Relaxed crystal structures

W2N3 (R-3m), no spin, relaxed in r2SCAN:
{"group": "R-3m", "cell": {"a": 2.894, "c": 23.809}, "sites": [["N", "3a", 0, 0, 0], ["W", "6c", 0, 0, 0.272], ["N", "6c", 0, 0, 0.1076]]}

LiWN2 (P63/mmc), no spin, relaxed in r2SCAN:
{"group": "P6_3/mmc", "cell": {"a": 2.901, "c": 10.54}, "sites": [["Li", "2a", 0, 0, 0], ["W", "2d", "2/3", "1/3", 0.25], ["N", "4f", "1/3", "2/3", 0.134]]}

PbWS2 (P63/mmc), relaxed in r2SCAN:
{"group": "P6_3/mmc", "cell": {"a": 3.214, "c": 20.88}, "sites": [["Pb", "2a", 0, 0, 0], ["W", "2c", "1/3", "2/3", 0.25], ["S", "4e", 0, 0, 0.1756]]}
